Relaxed structures from a DFT study of interstitial O near the interface of amorphous HfO2 on amorphous In3GaZn2O8

They can include metastable forms and reference structures, such as a clean host or a free molecule. Learned potentials proposed many of the starting structures, and made any amorphous part.

A periodic cell (Ga10Hf40In30O161Zn20, charge +1, net moment 1 μB), relaxed in r2SCAN:
261
Lattice="11 0 0 0 11 0 0 0 26.6804" pbc="T T T"
O 4.353 5.754 0.326
In 1.701 9.285 0.277
O 5.05 0.059 0.514
Ga 0.825 4.121 0.725
O 3.444 8.286 0.706
O 10.453 5.453 0.848
In 9.632 1.863 0.939
Zn 5.043 1.931 1.07
O 0.287 7.841 1.168
O 7.014 5.381 1.389
Zn 6.9 7.469 1.542
O 7.418 9.681 1.466
In 9.628 9.399 1.809
O 0.569 2.666 1.909
O 1.911 5.109 1.941
In 4.851 9.548 1.942
O 0.699 10.264 1.903
In 1.875 1.02 1.971
In 3.628 6.542 2.086
Zn 7.205 0.472 2.217
O 8.764 7.445 2.193
In 8.863 5.224 2.316
O 9.227 0.413 2.432
O 3.556 2.225 2.407
Zn 5.923 4.207 2.437
Ga 0.694 6.481 2.417
O 6.409 2.349 2.467
O 9.133 3.18 2.76
O 5.312 7.661 2.781
O 3.135 10.483 2.901
Zn 3.013 3.847 3.309
O 2.076 7.383 3.271
O 4.576 5.069 3.454
O 5.783 10.769 3.506
O 10.516 5.789 3.64
In 1.577 9.311 3.669
Zn 4.251 0.924 3.809
Zn 7.684 2.502 3.947
In 10.991 3.51 4.006
O 10.334 9.191 4.04
O 7.806 5.55 4.223
O 0.705 1.368 4.266
In 9.932 0.288 4.434
In 9.056 7.38 4.415
In 5.675 6.588 4.698
O 1.865 4.028 4.804
O 7.974 0.733 4.887
O 7.15 8.091 4.896
In 6.614 9.973 5.291
O 3.494 1.405 5.468
O 7.01 3.124 5.672
O 9.772 3.681 5.669
O 3.763 6.971 5.698
O 1.845 9.415 5.737
Ga 8.057 4.673 5.88
In 1.539 1.129 6.226
In 2.584 5.307 6.275
Zn 10.971 9.126 6.283
O 4.724 9.775 6.309
O 6.267 5.527 6.397
O 9.738 7.701 6.36
O 10.592 0.074 6.485
Ga 3.326 8.543 6.555
Ga 4.282 0.49 6.865
In 7.622 1.454 6.889
Zn 5.476 3.619 6.902
O 7.501 10.374 7.166
O 5.593 1.602 7.438
O 3.79 4.243 7.541
O 8.733 5.246 7.54
O 0.99 5.605 7.527
In 10.577 4.018 7.672
O 2.791 0.376 7.912
O 0.827 2.254 7.909
Ga 9.108 7.013 7.907
O 9.022 2.364 8.068
Zn 6.348 6.068 8.203
O 0.432 8.939 8.231
O 2.997 8.149 8.331
In 10.245 0.676 8.504
O 6.306 4.037 8.839
O 7.532 7.58 8.756
O 0.816 10.072 8.803
Zn 1.46 6.857 8.99
In 7.117 9.721 9.085
Zn 2.152 1.938 9.338
O 10.297 6.955 9.335
Zn 5.512 1.361 9.447
In 2.963 9.865 9.548
In 4.287 4.461 9.591
O 5.062 10.421 9.63
O 7.375 1.016 9.7
O 9.245 9.941 9.668
In 8.019 3.358 9.752
O 10.066 4.176 9.811
O 4.023 2.423 9.894
O 5.3 6.398 9.863
O 2.631 5.715 10.248
O 10.477 1.153 10.493
Ga 10.368 8.637 10.451
O 2.347 0.45 10.749
O 1.191 8.105 10.705
Ga 9.778 5.819 10.794
In 7.032 7.059 11.005
O 1.685 2.968 11.158
O 7.991 5.213 11.166
In 3.818 7.162 11.167
O 6.742 9.111 11.159
In 8.616 0.51 11.294
O 9.136 7.588 11.481
In 10.64 2.988 11.581
O 3.619 9.138 11.569
Ga 5.251 10.126 11.614
O 8.51 2.647 11.743
Zn 0.8 0.329 11.845
In 3.584 1.914 11.929
O 4.073 4.098 12.063
In 2.032 4.793 12.1
O 10.866 5.204 12.192
O 10.746 9.702 12.183
O 5.472 0.906 12.251
O 5.455 6.759 12.57
In 1.334 8.34 12.802
Zn 8.064 4.149 12.91
O 10.841 1.485 13.136
O 2.619 6.611 13.149
O 8.08 10.69 13.077
In 9.134 8.789 13.245
Ga 5.016 5.087 13.262
O 2.632 0.982 13.564
O 5.239 9.848 13.669
O 6.409 4.061 13.807
O 1.259 3.913 13.948
O 10.737 7.47 13.91
Zn 5.875 8.035 14.029
Hf 6.377 0.438 14.242
O 7.72 7.701 14.163
Zn 3.405 10.36 14.338
O 9.194 4.567 14.425
Hf 10.977 5.549 14.39
Zn 9.798 0.718 14.686
Hf 1.208 2.016 14.687
O 2.26 8.766 14.663
O 4.326 5.299 14.986
O 5.2 1.929 15.111
O 8.096 0.461 15.412
Hf 3.147 6.99 15.351
O 0.495 10.932 15.375
Zn 8.297 6.676 15.618
O 10.458 2.425 15.656
O 4.894 7.981 15.697
Hf 5.815 3.899 15.787
O 1.503 5.899 15.828
O 2.474 2.366 16.228
O 5.868 10.756 16.178
O 10.013 5.929 16.267
O 3.126 10.709 16.285
O 7.483 2.812 16.395
O 6.925 5.458 16.411
Hf 9.268 3.841 16.451
Hf 1.373 9.732 16.675
Hf 4.346 1.192 16.858
O 7.657 7.941 17.076
Hf 5.835 8.939 17.218
Hf 7.806 0.926 17.337
O 2.509 7.828 17.278
O 4.647 3.424 17.36
O 10.809 8.287 17.371
O 0.16 4.109 17.6
Hf 0.661 6.416 17.653
O 9.501 10.69 17.666
Hf 2.047 3.32 17.91
O 9.269 2.095 18.233
O 8.637 4.655 18.229
O 5.956 1.282 18.314
Hf 9.06 8.813 18.345
Hf 7.084 6.027 18.374
O 5.319 7.397 18.443
O 4.509 9.92 18.526
O 7.247 10.04 18.53
O 1.309 10.669 18.473
O 3.378 1.876 18.675
O 2.208 5.192 18.712
O 0.92 2.139 19.128
Hf 10.508 0.572 19.227
Hf 5.248 3.002 19.441
Hf 10.071 3.69 19.439
O 5.992 4.823 19.379
Hf 3.613 8.164 19.364
O 10.699 5.881 19.504
O 8.363 7.197 19.508
O 1.504 7.731 19.736
O 10.032 9.493 20.004
Hf 5.929 10.723 20.044
Hf 2.523 0.675 20.09
O 6.848 2.432 20.493
Hf 1.551 5.785 20.625
O 3.643 6.597 20.649
O 4.538 1.054 20.728
O 9.841 1.949 20.701
O 2.743 9.712 20.733
O 8.748 4.512 20.757
O 5.118 9.062 20.917
O 0.656 0.189 21.007
O 0.512 3.998 21.035
O 4.296 3.695 21.134
Hf 9.318 6.363 21.15
Hf 0.722 9.082 21.188
O 7.363 10.687 21.394
O 2.318 1.929 21.714
O 0.132 6.994 21.88
Hf 7.498 3.479 21.982
Hf 0.339 2.144 22.069
O 8.049 7.632 22.099
Hf 4.433 5.503 22.193
O 6.441 5.21 22.381
O 2.292 5.631 22.518
Hf 4.164 2.165 22.649
Hf 3.939 9.152 22.588
Hf 8.219 9.543 22.672
O 1.99 8.585 22.823
O 10.236 9.409 22.806
O 4.212 0.053 23.113
O 8.88 5.399 23.109
O 6.204 2.365 23.251
O 8.911 2.616 23.274
O 4.818 7.372 23.267
O 4.063 4.075 23.616
O 0.621 0.672 23.728
O 0.46 3.246 23.802
Hf 7.278 6.608 23.804
Hf 1.411 6.876 23.783
O 7.264 8.667 24.267
O 8.629 10.927 24.275
Hf 9.749 4.185 24.508
O 3.225 1.859 24.557
Hf 7.526 1.72 24.689
Hf 10.52 10.266 24.69
O 10.973 5.912 24.839
O 6.147 0.197 24.928
O 3.781 9.213 24.851
O 5.787 5.818 25
O 2.831 6.311 25.045
O 0.603 8.5 25.242
Hf 4.138 0.137 25.258
Hf 1.195 1.903 25.269
O 8.066 3.537 25.484
O 8.433 6.363 25.52
Hf 3.865 4.332 25.584
Hf 4.513 7.397 25.591
Hf 7.296 9.889 26.077
O 10.843 0.586 26.2
O 10.617 3.151 26.187
Hf 10.129 7.108 26.238
O 9.296 9.119 26.25
O 5.316 3.166 26.317
O 2.175 3.53 26.279
Zn 6.766 4.699 26.296
O 2.379 0.33 26.494
O 7.927 0.986 26.65
O 6.049 8.299 26.598

A periodic cell (Ga10Hf40In30O161Zn20, charge +2), relaxed in r2SCAN:
261
Lattice="11 0 0 0 11 0 0 0 26.6804" pbc="T T T"
O 7.894 0.959 0.012
In 1.708 9.254 0.241
O 4.328 5.747 0.33
O 5.027 0.027 0.532
Ga 0.836 4.082 0.732
O 3.454 8.273 0.734
In 9.623 1.836 0.944
O 10.518 5.406 0.916
Zn 5.031 1.896 1.045
O 0.381 7.807 1.129
O 6.967 5.334 1.431
Zn 6.903 7.446 1.442
O 7.441 9.631 1.464
O 8.849 7.34 1.602
In 9.624 9.399 1.797
O 0.553 2.626 1.921
O 0.706 10.227 1.906
In 1.874 0.965 1.951
O 1.929 5.027 2.014
In 4.803 9.517 1.962
In 3.662 6.516 2.108
Zn 7.214 0.438 2.163
In 8.849 5.278 2.316
O 3.528 2.198 2.387
Zn 5.895 4.123 2.42
Ga 0.72 6.454 2.378
O 9.226 0.418 2.488
O 6.334 2.265 2.549
O 9.065 3.209 2.748
O 5.378 7.627 2.769
O 3.113 10.469 2.999
Zn 3.01 3.832 3.276
O 2.107 7.328 3.274
O 4.587 5.024 3.479
O 5.809 10.71 3.464
Zn 4.337 0.944 3.742
O 10.524 5.856 3.652
In 1.531 9.245 3.691
In 10.906 3.482 3.908
O 10.26 9.096 3.884
Zn 7.685 2.403 3.97
O 0.629 1.396 4.311
O 7.912 5.615 4.262
In 9.948 0.153 4.542
In 5.804 6.561 4.648
In 9.264 7.371 4.671
O 7.967 0.682 4.939
O 1.872 3.88 4.885
O 7.295 8.074 4.878
In 6.644 9.931 5.24
O 3.75 1.582 5.441
O 7.128 3.076 5.733
O 9.86 3.719 5.673
O 3.906 6.927 5.688
O 1.735 8.959 5.729
Ga 8.129 4.646 5.877
In 1.769 1.978 5.969
In 2.673 5.348 6.24
O 4.647 9.771 6.154
O 6.306 5.476 6.378
Ga 3.348 8.473 6.523
O 9.909 7.889 6.554
O 10.269 10.945 6.583
Ga 4.422 0.486 6.754
Zn 5.551 3.583 6.863
O 1.911 0.061 7.011
In 7.742 1.358 6.993
Zn 0.252 9.251 6.961
O 7.247 10.341 7.197
O 5.637 1.619 7.459
O 3.82 4.155 7.464
O 8.796 5.314 7.501
O 1.071 5.544 7.488
In 10.585 4.04 7.713
O 0.983 2.361 7.911
O 2.937 0.252 7.952
Ga 9.155 7.063 7.959
O 9.15 2.351 8.113
Zn 6.401 6.067 8.189
O 2.905 8.1 8.277
In 10.466 0.622 8.538
O 6.342 4.095 8.811
O 7.551 7.562 8.776
O 0.542 9.758 8.888
Zn 1.497 6.747 8.988
In 7.045 9.682 9.123
O 10.444 7.032 9.29
Zn 5.438 1.31 9.449
Zn 2.089 2.066 9.472
In 4.329 4.47 9.537
In 2.642 9.691 9.649
O 4.974 10.388 9.634
O 7.317 1.198 9.688
In 8.036 3.371 9.743
O 9.079 10.049 9.723
O 10.082 4.261 9.821
O 5.287 6.429 9.839
O 3.997 2.452 9.898
O 2.663 5.628 10.242
Ga 10.519 8.825 10.255
O 10.521 1.224 10.518
O 2.323 0.472 10.679
O 1.387 8.015 10.71
Ga 9.83 5.931 10.793
In 7.031 7.068 11.023
In 8.59 0.57 11.229
O 1.66 2.949 11.235
O 8.039 5.271 11.177
In 3.787 7.16 11.161
O 6.681 9.101 11.197
O 9.205 7.687 11.336
In 10.6 3.065 11.624
O 3.574 9.143 11.638
Ga 5.18 10.128 11.59
O 8.506 2.694 11.749
Zn 0.846 0.43 11.906
In 3.622 1.936 11.961
O 4.063 4.07 12.122
In 2.048 4.79 12.14
O 10.867 9.717 12.076
O 5.461 0.902 12.238
O 10.897 5.254 12.188
O 5.428 6.755 12.561
In 1.352 8.333 12.805
Zn 8.051 4.211 12.902
In 9.16 8.816 13.108
O 8.144 10.741 13.057
O 10.783 1.507 13.152
O 2.622 6.594 13.184
Ga 5.007 5.1 13.286
O 2.528 0.926 13.478
O 5.23 9.867 13.679
O 6.407 4.067 13.803
O 10.718 7.5 13.88
O 1.207 3.894 13.958
Zn 5.893 8.055 14
O 7.745 7.704 14.054
Hf 6.37 0.439 14.243
Zn 3.389 10.349 14.331
O 9.212 4.566 14.407
Hf 10.976 5.581 14.395
Zn 9.737 0.681 14.64
Hf 1.167 1.992 14.716
O 2.245 8.761 14.684
O 4.328 5.298 15.015
O 5.172 1.925 15.081
O 8.069 0.402 15.427
Hf 3.149 6.993 15.37
O 0.464 10.941 15.364
O 10.391 2.4 15.637
Zn 8.292 6.732 15.567
O 4.906 7.986 15.671
Hf 5.813 3.891 15.781
O 1.49 5.911 15.832
O 2.444 2.377 16.216
O 5.84 10.771 16.183
O 9.989 5.952 16.26
O 3.095 10.735 16.263
O 7.469 2.786 16.377
Hf 9.227 3.868 16.44
O 6.976 5.433 16.373
Hf 1.354 9.735 16.67
Hf 4.337 1.195 16.858
O 7.64 7.945 17.045
Hf 5.814 8.944 17.209
Hf 7.79 0.915 17.343
O 4.642 3.398 17.343
O 2.507 7.836 17.285
O 10.803 8.294 17.366
O 0.135 4.094 17.568
Hf 0.648 6.424 17.66
O 9.486 10.689 17.67
Hf 2.024 3.319 17.912
O 9.249 2.091 18.236
O 8.622 4.65 18.226
O 5.942 1.274 18.326
Hf 7.067 6.036 18.342
Hf 9.044 8.811 18.335
O 5.306 7.39 18.424
O 4.484 9.913 18.517
O 7.226 10.028 18.524
O 1.292 10.673 18.464
O 3.356 1.872 18.671
O 2.179 5.186 18.71
O 0.894 2.141 19.124
Hf 10.489 0.565 19.235
O 5.982 4.812 19.33
Hf 5.233 2.996 19.445
Hf 10.06 3.68 19.436
Hf 3.594 8.153 19.363
O 10.677 5.868 19.492
O 8.341 7.19 19.487
O 1.479 7.719 19.73
O 10.011 9.483 19.998
Hf 5.902 10.704 20.044
Hf 2.503 0.668 20.09
O 6.825 2.442 20.507
Hf 1.526 5.782 20.639
O 3.618 6.581 20.648
O 4.518 1.042 20.729
O 9.824 1.945 20.706
O 8.724 4.499 20.741
O 2.717 9.701 20.729
O 5.085 9.042 20.909
O 0.639 0.182 21.004
O 0.494 3.993 21.034
O 4.278 3.693 21.132
Hf 9.288 6.351 21.138
Hf 0.699 9.072 21.191
O 7.337 10.674 21.388
O 2.299 1.922 21.715
O 0.096 6.981 21.876
Hf 7.489 3.483 21.997
Hf 0.32 2.144 22.077
O 8.026 7.619 22.091
Hf 4.392 5.495 22.206
O 6.406 5.204 22.378
O 2.257 5.638 22.534
Hf 4.147 2.15 22.648
Hf 3.902 9.133 22.586
Hf 8.201 9.533 22.665
O 1.958 8.562 22.82
O 10.214 9.41 22.797
O 4.195 0.03 23.116
O 8.848 5.371 23.091
O 6.186 2.361 23.265
O 8.884 2.611 23.292
O 4.798 7.369 23.276
O 4.031 4.055 23.617
O 0.601 0.673 23.724
O 0.433 3.252 23.81
Hf 7.249 6.588 23.793
Hf 1.346 6.865 23.82
O 7.263 8.648 24.264
O 8.598 10.921 24.277
Hf 9.722 4.2 24.538
O 3.212 1.838 24.558
Hf 7.506 1.716 24.694
Hf 10.502 10.253 24.686
O 6.123 0.191 24.943
O 10.921 5.91 24.901
O 3.724 9.197 24.862
O 5.747 5.795 24.997
O 2.796 6.302 25.054
O 0.576 8.501 25.233
Hf 4.117 0.117 25.256
Hf 1.172 1.899 25.26
O 8.059 3.502 25.526
O 8.386 6.271 25.506
Hf 3.863 4.319 25.586
Hf 4.478 7.383 25.584
Hf 7.286 9.873 26.055
O 10.832 0.575 26.202
O 10.607 3.131 26.198
O 9.291 9.145 26.214
O 5.313 3.165 26.341
O 2.179 3.504 26.291
Zn 6.78 4.719 26.296
Hf 10.024 7.116 26.34
O 2.37 0.314 26.505
O 6.024 8.306 26.562

A periodic cell (Ga10Hf40In30O161Zn20, charge +2), relaxed in r2SCAN:
261
Lattice="11 0 0 0 11 0 0 0 26.6804" pbc="T T T"
O 7.895 0.959 0.012
In 1.708 9.254 0.241
O 4.33 5.747 0.33
O 5.027 0.027 0.531
Ga 0.836 4.081 0.732
O 3.455 8.273 0.734
In 9.624 1.836 0.944
O 10.519 5.406 0.916
Zn 5.033 1.897 1.045
O 0.382 7.807 1.129
O 6.967 5.334 1.431
Zn 6.904 7.445 1.442
O 7.442 9.631 1.464
O 8.849 7.341 1.603
In 9.625 9.399 1.797
In 1.876 0.966 1.949
O 0.553 2.625 1.922
O 0.707 10.228 1.906
O 1.929 5.027 2.014
In 4.804 9.517 1.961
In 3.662 6.516 2.108
Zn 7.215 0.438 2.164
In 8.849 5.278 2.316
O 3.529 2.199 2.387
Zn 5.895 4.123 2.422
Ga 0.72 6.454 2.378
O 9.227 0.418 2.489
O 6.334 2.266 2.55
O 9.066 3.209 2.748
O 5.378 7.627 2.769
O 3.113 10.469 2.998
Zn 3.01 3.832 3.276
O 2.108 7.329 3.274
O 4.587 5.025 3.479
O 5.809 10.709 3.464
Zn 4.337 0.944 3.741
O 10.524 5.856 3.652
In 1.531 9.245 3.69
In 10.907 3.482 3.909
O 10.261 9.096 3.884
Zn 7.686 2.403 3.97
O 0.627 1.397 4.315
O 7.911 5.615 4.262
In 9.948 0.153 4.543
In 5.803 6.561 4.648
In 9.264 7.371 4.67
O 7.966 0.682 4.939
O 1.872 3.881 4.884
O 7.295 8.074 4.879
In 6.643 9.931 5.24
O 3.75 1.582 5.441
O 7.127 3.076 5.733
O 9.859 3.72 5.674
O 3.906 6.928 5.688
O 1.735 8.96 5.729
Ga 8.129 4.646 5.877
In 1.77 1.98 5.97
In 2.672 5.349 6.24
O 4.647 9.771 6.155
O 6.305 5.476 6.378
Ga 3.347 8.473 6.523
O 9.909 7.886 6.554
O 10.266 10.943 6.585
Ga 4.421 0.485 6.755
Zn 5.551 3.583 6.862
O 1.91 0.062 7.013
In 7.741 1.358 6.993
Zn 0.252 9.25 6.961
O 7.245 10.341 7.198
O 5.636 1.619 7.459
O 3.82 4.155 7.463
O 8.794 5.312 7.503
O 1.07 5.544 7.488
In 10.584 4.04 7.713
O 0.982 2.361 7.911
O 2.936 0.252 7.952
Ga 9.154 7.063 7.959
O 9.149 2.35 8.113
Zn 6.4 6.067 8.188
O 2.904 8.1 8.277
In 10.464 0.621 8.539
O 6.341 4.094 8.81
O 7.55 7.562 8.775
O 0.541 9.757 8.888
Zn 1.496 6.746 8.989
In 7.043 9.681 9.124
O 10.443 7.031 9.291
Zn 5.437 1.31 9.449
Zn 2.087 2.064 9.472
In 4.328 4.469 9.537
O 4.972 10.388 9.634
O 7.316 1.198 9.688
In 8.035 3.371 9.743
In 2.641 9.691 9.65
O 9.079 10.048 9.723
O 10.082 4.26 9.821
O 5.287 6.428 9.84
O 3.995 2.452 9.898
O 2.662 5.627 10.243
Ga 10.518 8.824 10.255
O 10.52 1.223 10.518
O 2.321 0.471 10.68
O 1.386 8.015 10.71
Ga 9.829 5.93 10.794
In 7.03 7.067 11.022
In 8.589 0.569 11.229
O 1.659 2.948 11.236
O 8.038 5.27 11.177
In 3.786 7.159 11.161
O 6.679 9.1 11.197
O 9.203 7.686 11.336
In 10.599 3.064 11.625
O 3.573 9.142 11.639
Ga 5.179 10.127 11.59
O 8.505 2.693 11.749
Zn 0.845 0.43 11.907
In 3.621 1.935 11.961
O 4.062 4.07 12.123
In 2.047 4.79 12.14
O 10.866 9.716 12.076
O 5.46 0.901 12.238
O 10.896 5.253 12.188
O 5.427 6.754 12.561
In 1.351 8.332 12.806
Zn 8.051 4.211 12.903
In 9.159 8.815 13.108
O 8.141 10.74 13.056
O 10.781 1.507 13.153
O 2.62 6.594 13.184
Ga 5.006 5.099 13.286
O 2.527 0.925 13.478
O 5.229 9.866 13.679
O 6.406 4.066 13.803
O 10.717 7.5 13.881
O 1.207 3.894 13.958
Zn 5.893 8.055 14.001
O 7.745 7.703 14.054
Hf 6.369 0.438 14.242
Zn 3.389 10.348 14.331
O 9.212 4.566 14.408
Hf 10.976 5.581 14.395
Zn 9.737 0.681 14.641
Hf 1.167 1.991 14.716
O 2.244 8.761 14.685
O 4.328 5.298 15.015
O 5.171 1.925 15.082
O 8.069 0.402 15.427
Hf 3.149 6.992 15.37
O 0.464 10.94 15.365
O 10.391 2.4 15.638
Zn 8.292 6.731 15.568
O 4.905 7.985 15.671
Hf 5.812 3.89 15.781
O 1.489 5.909 15.832
O 2.444 2.376 16.216
O 5.839 10.77 16.183
O 9.989 5.951 16.261
O 3.095 10.735 16.263
O 7.469 2.785 16.377
Hf 9.227 3.867 16.441
O 6.976 5.433 16.373
Hf 1.353 9.734 16.67
Hf 4.337 1.195 16.858
O 7.64 7.945 17.045
Hf 5.814 8.943 17.209
Hf 7.789 0.915 17.343
O 4.641 3.398 17.343
O 2.507 7.835 17.285
O 10.802 8.293 17.366
O 0.134 4.094 17.568
Hf 0.648 6.423 17.66
O 9.485 10.688 17.669
Hf 2.024 3.319 17.912
O 9.248 2.09 18.236
O 8.622 4.649 18.226
O 5.942 1.273 18.325
Hf 7.067 6.035 18.342
Hf 9.044 8.811 18.335
O 5.306 7.39 18.424
O 4.484 9.913 18.517
O 7.226 10.028 18.524
O 1.292 10.673 18.464
O 3.356 1.872 18.671
O 2.179 5.185 18.71
O 0.894 2.14 19.124
Hf 10.489 0.565 19.235
O 5.98 4.812 19.33
Hf 5.233 2.996 19.445
Hf 10.059 3.679 19.437
Hf 3.594 8.153 19.364
O 10.677 5.868 19.492
O 8.341 7.189 19.487
O 1.48 7.719 19.73
O 10.011 9.483 19.997
Hf 5.902 10.704 20.044
Hf 2.503 0.668 20.09
O 6.825 2.442 20.507
Hf 1.526 5.782 20.64
O 3.618 6.581 20.648
O 4.518 1.042 20.729
O 9.824 1.945 20.706
O 8.724 4.499 20.741
O 2.717 9.701 20.729
O 5.085 9.042 20.908
O 0.638 0.182 21.004
O 0.494 3.993 21.034
O 4.278 3.693 21.132
Hf 9.289 6.352 21.139
Hf 0.7 9.072 21.191
O 7.337 10.673 21.388
O 2.299 1.922 21.715
O 0.097 6.981 21.876
Hf 7.489 3.483 21.997
Hf 0.32 2.144 22.078
O 8.026 7.62 22.091
Hf 4.393 5.495 22.207
O 6.407 5.204 22.378
O 2.258 5.638 22.535
Hf 4.147 2.151 22.648
Hf 3.903 9.133 22.586
Hf 8.201 9.533 22.665
O 1.958 8.562 22.82
O 10.214 9.41 22.797
O 4.196 0.03 23.115
O 8.849 5.371 23.091
O 6.187 2.361 23.264
O 8.884 2.612 23.293
O 4.798 7.369 23.275
O 4.032 4.055 23.618
O 0.602 0.674 23.723
O 0.433 3.253 23.809
Hf 7.25 6.588 23.793
Hf 1.347 6.865 23.82
O 7.263 8.648 24.265
O 8.598 10.921 24.278
Hf 9.723 4.201 24.538
O 3.212 1.838 24.558
Hf 7.506 1.717 24.694
Hf 10.502 10.253 24.686
O 6.124 0.191 24.943
O 10.922 5.911 24.902
O 3.724 9.198 24.862
O 5.748 5.796 24.997
O 2.798 6.303 25.054
O 0.576 8.501 25.233
Hf 4.117 0.117 25.256
Hf 1.172 1.899 25.26
O 8.059 3.503 25.526
O 8.387 6.271 25.506
Hf 3.864 4.319 25.587
Hf 4.479 7.384 25.584
Hf 7.287 9.874 26.055
O 10.833 0.575 26.202
O 10.608 3.131 26.198
O 9.291 9.145 26.215
O 5.314 3.164 26.34
O 2.18 3.504 26.291
Zn 6.78 4.72 26.296
Hf 10.024 7.116 26.34
O 2.37 0.314 26.505
O 6.024 8.306 26.562
